Relaxed surfaces of GdRhRu15Ge15 (R3)

Miller indices refer to the conventional cell with roughly a = 13.9 Å, c = 8.5 Å. A slab's termination, or an adsorbate's site, needn't be the most stable one. Unless it was free, the lattice is the bulk crystal's, which may come from another functional.

A (10-11) slab (2 Gd, 30 Ge, 2 Rh and 30 Ru atoms, net moment 14.4 μB), relaxed in r2SCAN with the first 24 atoms held:
64
Lattice="8.457 0 0 -2.7855 7.9851 0 0 0 29.2581" pbc="T T F"
Ru 3.806 7.015 12.124
Ge 1.89 0.702 12.31
Ru 1.069 3.026 12.289
Ge 4.677 4.705 12.255
Ru -1.591 6.426 13.049
Ru 3.892 2.489 13.142
Ru 6.676 3.505 13.109
Ru 1.11 7.524 13.147
Ge 5.688 1.015 14.027
Ru -0.301 1.16 14.017
Ge 0.039 4.905 14.046
Ru 2.476 4.946 14.009
Ge 1.89 2.618 14.612
Gd 4.691 6.604 14.646
Ge -0.915 7.585 15.125
Ge 4.69 3.619 15.187
Ru 3.854 0.965 15.745
Ge 7.504 2.66 15.832
Ru 6.713 4.964 15.778
Ge 1.872 6.616 15.769
Ru 6.64 0.469 16.63
Ru 1.067 1.436 16.591
Ru 1.024 4.44 16.605
Rh 3.768 5.305 16.87
Gd 1.991 2.929 7.607
Ge -0.835 7.521 8.19
Ge 4.808 3.556 8.251
Ge 7.467 2.724 8.811
Ge 1.936 6.747 8.831
Ru 3.806 1.125 8.926
Ru -1.745 5.065 8.902
Ru 6.579 0.545 9.662
Rh 0.996 1.455 9.744
Ru 0.938 4.513 9.698
Ru 3.811 5.385 9.705
Ge 5.631 6.988 10.209
Ge 2.824 3.043 10.483
Ru 5.306 3.009 10.612
Ru -0.314 7.036 10.569
Ge 4.645 0.69 11.162
Ge -0.999 4.688 11.161
Ge 7.495 1.664 11.634
Ge 1.843 5.624 11.661
Ge 2.815 2.875 17.51
Ru 5.277 2.955 17.528
Ge 5.71 6.923 17.518
Ru -0.295 6.983 17.453
Ge 4.632 0.614 18.091
Ge -0.942 4.648 18.115
Ge 7.634 1.571 18.527
Ge 1.848 5.623 18.542
Ru 3.854 6.953 19.148
Ru 1.096 2.971 19.291
Ge 4.811 4.651 19.411
Ge 1.865 0.711 19.885
Ru 3.76 2.462 19.879
Ru -1.789 6.374 19.923
Ru 6.769 3.31 19.993
Ru 1.108 7.411 20.038
Ru 2.629 4.896 20.661
Ru 7.954 0.853 20.76
Ge 0.122 4.991 20.803
Ge 5.572 1.116 20.864
Ge 4.555 6.503 21.435

A (10-11) slab (2 Gd, 30 Ge, 2 Rh and 30 Ru atoms, net moment 12.7 μB), relaxed in r2SCAN with the first 21 atoms held:
64
Lattice="8.457 0 0 -2.7855 7.9851 0 0 0 28.8116" pbc="T T F"
Ge 1.89 0.702 11.83
Ru 6.676 3.505 12.629
Ru -1.591 6.426 12.57
Ru 3.892 2.489 12.663
Ru 1.11 7.524 12.668
Ge 5.688 1.015 13.547
Ru -0.301 1.16 13.537
Ru 2.476 4.946 13.53
Ge 0.039 4.905 13.566
Ge 1.89 2.618 14.133
Gd 4.691 6.604 14.166
Ge -0.915 7.585 14.646
Ge 4.69 3.619 14.707
Ru 3.854 0.965 15.265
Ru 6.713 4.964 15.298
Ge 1.872 6.616 15.289
Ge 7.504 2.66 15.352
Ru 1.067 1.436 16.111
Ru 1.024 4.44 16.125
Ru 6.64 0.469 16.151
Rh 3.768 5.305 16.39
Ge 4.777 3.47 7.809
Ge -0.787 7.507 7.76
Ge -0.858 2.773 8.344
Ge 1.969 6.759 8.357
Ru 3.869 1.083 8.465
Ru 6.668 5.061 8.461
Ru 6.583 0.586 9.179
Ru 0.955 4.551 9.219
Rh 0.996 1.394 9.283
Ru 3.821 5.4 9.285
Ge 5.65 7.03 9.696
Ge 2.79 3.026 9.802
Ru -0.308 7.008 10.125
Ru 5.294 3.018 10.171
Ge 4.641 0.714 10.702
Ge -0.987 4.674 10.681
Ge 7.52 1.679 11.142
Ge 1.869 5.645 11.178
Ru 3.877 7.079 11.62
Ru 1.096 3.01 11.773
Ge 4.619 4.733 11.764
Ge 2.858 2.878 17.032
Ru 5.306 2.959 17.032
Ge 5.67 6.869 17.045
Ru -0.328 6.981 17
Ge 4.648 0.607 17.628
Ge -0.963 4.621 17.654
Ge 7.554 1.567 18.065
Ge 1.843 5.55 18.118
Ru 1.047 2.929 18.679
Ru 3.847 6.919 18.684
Ge 1.843 0.59 18.995
Ge 4.739 4.568 19.05
Ru 3.817 2.332 19.47
Ru -1.85 6.313 19.474
Ru 6.796 3.303 19.584
Ru 1.104 7.368 19.575
Ru 8.035 0.841 20.282
Ru 2.52 4.952 20.342
Ge 0.054 5.067 20.447
Ge 5.624 1.053 20.475
Ge 4.558 6.503 21.015
Gd 1.721 2.564 21.327

A (11-20) slab (2 Gd, 30 Ge, 2 Rh and 30 Ru atoms, net moment 16.1 μB), relaxed in r2SCAN with the first 20 atoms held:
64
Lattice="8.457 0 0 -2.886 8.0555 0 0 0 28.7011" pbc="T T F"
Ru 3.854 2.504 12.625
Ru 6.64 3.518 12.607
Ru -1.817 6.535 12.588
Ru 1.006 7.543 12.622
Ru -0.301 0.913 13.328
Ge 5.688 0.995 13.448
Ge -0.041 5.048 13.477
Ru 2.427 5.022 13.473
Ge 1.871 2.657 14.116
Ge 4.6 6.701 14.07
Ge 4.658 3.701 14.628
Ge -0.996 7.726 14.585
Ru 3.896 0.98 15.167
Gd -0.981 2.737 15.205
Rh -1.904 5.313 15.205
Ge 1.818 6.725 15.18
Ru 6.591 0.353 16.122
Ru 1.041 4.542 16.05
Ru 3.81 5.521 16.086
Ru 1.194 1.449 16.164
Ge 4.634 3.642 7.819
Ge -1.059 7.716 7.778
Gd 1.792 6.565 7.854
Ge -0.959 2.747 8.315
Rh 3.737 1.216 8.435
Ru -1.798 5.063 8.44
Ru 6.595 0.525 9.19
Ru 0.917 1.445 9.277
Ru 0.778 4.452 9.304
Ru 3.771 5.459 9.359
Ge 5.56 7.094 9.743
Ge 2.741 3.048 9.862
Ru 5.234 2.993 10.117
Ru -0.394 7.067 10.079
Ge 4.631 0.598 10.57
Ge -1.145 4.813 10.716
Ge 7.494 1.727 11.092
Ge 1.797 5.726 11.086
Ge 1.852 0.702 11.723
Ru 1.08 3.01 11.8
Ge 4.565 4.713 11.764
Ru 3.835 7.032 11.751
Ge 2.85 3.066 16.99
Ru 5.252 3.057 16.989
Ge 5.652 7.008 16.997
Ru -0.358 7.092 16.959
Ge -1.005 4.723 17.548
Ge 4.588 0.7 17.568
Ge 7.461 1.593 18.007
Ge 1.815 5.667 18.021
Ru 0.964 2.992 18.545
Ru 3.78 7.005 18.569
Ge 1.868 0.637 18.965
Ge 4.656 4.667 18.99
Ru 3.714 2.411 19.439
Ru -1.916 6.423 19.395
Ru 6.715 3.428 19.484
Ru 1.055 7.456 19.505
Ru 8.098 0.995 20.225
Ru 2.442 5.011 20.248
Ge 5.643 1.128 20.361
Ge -0.013 5.146 20.355
Ge 1.605 2.687 20.898
Ge 4.448 6.739 20.909

A (02-21) slab (3 Gd, 45 Ge, 3 Rh and 45 Ru atoms, net moment 21.2 μB), relaxed in r2SCAN with the first 32 atoms held:
96
Lattice="9.7943 0 0 0.0868 9.7939 0 0 0 28.9371" pbc="T T F"
Ru 8.006 3.087 12.587
Ru 8.055 7.93 12.635
Ru 3.104 7.979 12.641
Rh 3.287 3.258 12.81
Ge 5.788 4.139 12.811
Ge 0.863 9.03 12.83
Ge 5.86 9.07 12.817
Ge 0.883 4.12 12.853
Ge 3.316 0.854 13.672
Ge 8.178 0.89 13.725
Ge 8.233 5.687 13.685
Ge 3.318 5.759 13.691
Ru 5.563 6.806 13.685
Ru 5.582 1.848 13.857
Ru 0.67 1.854 13.887
Ru 0.701 6.77 13.853
Ru 6.855 4.152 15.047
Ru 1.897 4.325 15.108
Ru 1.966 9.218 15.081
Ru 6.844 9.252 15.093
Ge 4.227 8.196 15.231
Ge 4.19 3.281 15.303
Ge 9.122 3.287 15.331
Ge 9.112 8.22 15.295
Ge 1.731 1.681 16.116
Ge 6.593 1.697 16.136
Ge 1.755 6.612 16.1
Gd 6.678 6.619 16.141
Ru 4.338 0.662 16.313
Ru 9.239 0.689 16.288
Ru 9.312 5.572 16.294
Ru 4.213 5.526 16.35
Ge 0.931 8.631 7.771
Ru 8.054 3.29 8.1
Ge 0.713 3.462 8.11
Ge 5.522 4.05 8.108
Ru 3.285 7.989 8.095
Rh 8.208 8.236 8.075
Ge 5.636 8.888 8.053
Ge 7.644 0.849 8.228
Ru 3.084 3.06 8.272
Ge 3.237 0.628 8.598
Ru 0.192 1.041 8.616
Ge 8.044 5.755 8.567
Ge 3.231 5.617 8.689
Ru 5.509 1.677 9.007
Ru 5.624 6.535 8.975
Ru 0.572 6.552 9.031
Ru 1.838 8.952 10.204
Ge 9.041 3.252 10.326
Ru 6.723 4.287 10.333
Ru 6.738 9.156 10.299
Ru 1.785 4.44 10.395
Ge 4.244 8.112 10.418
Ge 9.083 8.168 10.361
Ge 4.18 3.296 10.456
Gd 1.687 1.748 10.933
Ge 6.595 1.652 11.197
Ge 6.644 6.58 11.197
Ge 1.638 6.633 11.297
Ru 4.314 0.629 11.424
Ru 4.346 5.563 11.397
Ru 9.086 0.571 11.454
Ru 9.199 5.522 11.453
Ru 3.142 3.081 17.514
Ru 8.044 3.131 17.521
Ru 3.21 8.049 17.468
Ge 0.898 4.151 17.717
Ge 5.767 4.188 17.736
Rh 8.252 8.214 17.698
Ge 0.988 9.119 17.742
Ge 5.812 9.053 17.797
Ge 8.157 0.893 18.521
Ge 3.266 0.887 18.632
Ru 5.65 1.907 18.635
Ge 8.248 5.833 18.572
Ge 3.316 5.874 18.616
Ru 0.742 1.875 18.669
Ru 0.818 6.834 18.663
Ru 5.699 6.78 18.772
Ru 1.93 4.295 19.911
Ru 6.865 4.176 19.961
Ru 2.041 9.053 19.976
Ru 6.912 9.108 20.026
Ge 4.245 3.334 20.307
Ge 9.287 3.413 20.319
Ge 9.364 8.327 20.418
Ge 4.472 8.206 20.596
Ru 4.382 0.801 20.816
Ru 8.998 0.952 20.78
Ru 9.088 5.855 20.834
Ru 4.17 5.798 20.905
Ge 6.663 1.672 20.979
Ge 1.745 6.532 20.985
Ge 6.641 6.389 21.062
Gd 1.903 1.713 21.445

A (01-12) slab (3 Gd, 45 Ge, 3 Rh and 45 Ru atoms, net moment 22.4 μB), relaxed in r2SCAN with the first 42 atoms held:
96
Lattice="8.457 0 0 0 13.7897 0 0 0 27.9436" pbc="T T F"
Ru 3.927 12.944 11.718
Ge 7.521 3.434 11.88
Ge 1.832 4.578 11.893
Ge 7.561 10.331 11.895
Ge 1.905 11.485 11.886
Ru 5.37 8.772 12.116
Ge 2.845 1.728 12.223
Ru 5.313 1.732 12.198
Ru 1.11 6.933 12.183
Ge 2.902 8.652 12.198
Rh 0.982 0 12.489
Ru 6.866 5.936 12.652
Ru 6.696 12.909 12.697
Ge 4.677 4.049 12.834
Ge 4.719 10.982 12.927
Ru 1.069 2.617 13.711
Ru 1.068 9.475 13.707
Ge 4.704 0.025 13.901
Ge 7.486 1.134 13.876
Gd 4.691 6.895 13.941
Ge 7.542 7.984 13.86
Ru 6.676 3.443 14.177
Ru 2.476 5.142 14.228
Ru 6.738 10.308 14.199
Ge 0.04 12.035 14.239
Ru 2.505 12.054 14.225
Ge 0.039 5.125 14.28
Ru 3.892 2.583 14.719
Ru 3.854 9.493 14.722
Ge 1.89 0.62 14.901
Ge 1.872 7.472 14.904
Ru 6.591 12.872 15.584
Ru 6.713 6.05 15.746
Ge 1.89 3.436 15.923
Ge 4.69 4.59 15.914
Ge 1.85 10.329 15.908
Ge 4.618 11.473 15.921
Ru 8.156 1.877 16.144
Ru 3.896 0.038 16.211
Ge 5.688 1.757 16.226
Ru 8.099 8.627 16.226
Ge 5.63 8.623 16.251
Ge 3.862 10.599 7.725
Ge 7.568 4.408 8.034
Ru 1.016 6.051 8.006
Ge 8.448 8.48 8.171
Ru 2.398 8.724 8.347
Rh 6.704 6.781 8.586
Ru 3.74 6.09 8.808
Ge 1.973 4.032 8.883
Ge 1.625 11.098 8.937
Ru 3.917 12.763 8.913
Gd 1.796 0.325 9.387
Ge 4.747 8.2 9.398
Ge 4.795 1.149 9.745
Ru 6.782 9.57 9.71
Ru 6.739 2.684 9.775
Ge 5.647 4.981 9.983
Ge 1.89 6.991 9.983
Ge 5.804 11.96 10.199
Ru 3.819 3.365 10.288
Ru 8.193 5.17 10.294
Ru 3.851 10.342 10.306
Ru 8.25 12.058 10.376
Ge 7.554 0.597 10.792
Ru 1.021 2.602 10.772
Ru 1.091 9.458 10.754
Ge 7.483 7.54 10.862
Ru 3.854 5.937 11.542
Rh 3.788 6.842 16.573
Ru 1.066 5.941 16.674
Ru 1.08 12.953 16.72
Ge 7.55 4.11 16.814
Ge 7.429 11.078 17.08
Ru 3.782 9.555 17.596
Ru 3.858 2.722 17.664
Ge 1.89 1.223 17.794
Ge 1.836 7.969 17.806
Ge 7.538 6.947 17.861
Ru 0.951 3.457 18.198
Ru 1.007 10.256 18.178
Ru 5.134 12.117 18.216
Ru 5.328 5.111 18.28
Ge 2.734 11.947 18.261
Ru 6.492 2.678 18.476
Ge 2.872 4.994 18.536
Gd 7.678 0.035 18.552
Ru 6.562 9.398 18.637
Ge 4.847 0.704 18.657
Ge 4.56 7.639 19.071
Ru 0.952 6.206 19.431
Ge 7.668 4.452 19.803
Ge 4.583 10.298 19.86
Ru 6.612 6.697 19.967
Ge 0.01 8.583 20.023
Ru 2.536 8.767 19.968
